Relaxed surfaces of ZrBi (P63/mmc)

Miller indices refer to the conventional cell with roughly a = 4.3 Å, c = 6.8 Å. A slab's termination, or an adsorbate's site, needn't be the most stable one. Unless it was free, the lattice is the bulk crystal's, which may come from another functional.

A (10-10) slab (4 Bi and 4 Zr atoms), relaxed in RPBE with the first 4 atoms held:
8
Lattice="4.3823 0 0 0 6.8009 0 0 0 21.3253" pbc="T T F"
Bi 0 5.101 6.117
Zr 2.191 3.548 7.551
Zr 2.191 6.653 7.551
Bi 0 1.7 8.78
Bi 2.191 5.101 10.141
Zr 0 0.159 11.298
Zr 0 3.242 11.298
Bi 2.191 1.7 12.749

A (10-10) slab with N added as an adsorbate (8 Bi, 1 N and 8 Zr atoms), relaxed in RPBE with the first 8 atoms held:
17
Lattice="4.3823 6.8009 0 -4.3823 6.8009 0 0 0 21.3253" pbc="T T F"
Bi 0 5.101 6.117
Bi 0 11.902 6.117
Zr -2.191 3.548 7.551
Zr 2.191 3.548 7.551
Zr -2.191 6.653 7.551
Zr 2.191 6.653 7.551
Bi 0 1.7 8.78
Bi 0 8.501 8.78
Bi -2.166 5.1 10.094
Bi 2.166 5.1 10.094
Zr 0 3.295 11.291
Zr 0 6.906 11.289
Zr 0 10.309 11.629
Zr 0 13.493 11.629
Bi -2.191 8.5 12.744
Bi 2.191 8.5 12.744
N 0 11.901 12.724

A (10-10) slab (8 Bi and 8 Zr atoms), relaxed in RPBE with the first 8 atoms held:
16
Lattice="4.3823 6.8009 0 -4.3823 6.8009 0 0 0 21.3253" pbc="T T F"
Bi 0 5.101 6.117
Bi 0 11.902 6.117
Zr -2.191 3.548 7.551
Zr 2.191 3.548 7.551
Zr -2.191 6.653 7.551
Zr 2.191 6.653 7.551
Bi 0 1.7 8.78
Bi 0 8.501 8.78
Bi -2.193 5.1 10.139
Bi 2.193 5.1 10.139
Zr 0 0.161 11.3
Zr 0 3.243 11.296
Zr 0 6.957 11.294
Zr 0 10.039 11.3
Bi -2.191 8.5 12.746
Bi 2.191 8.5 12.746
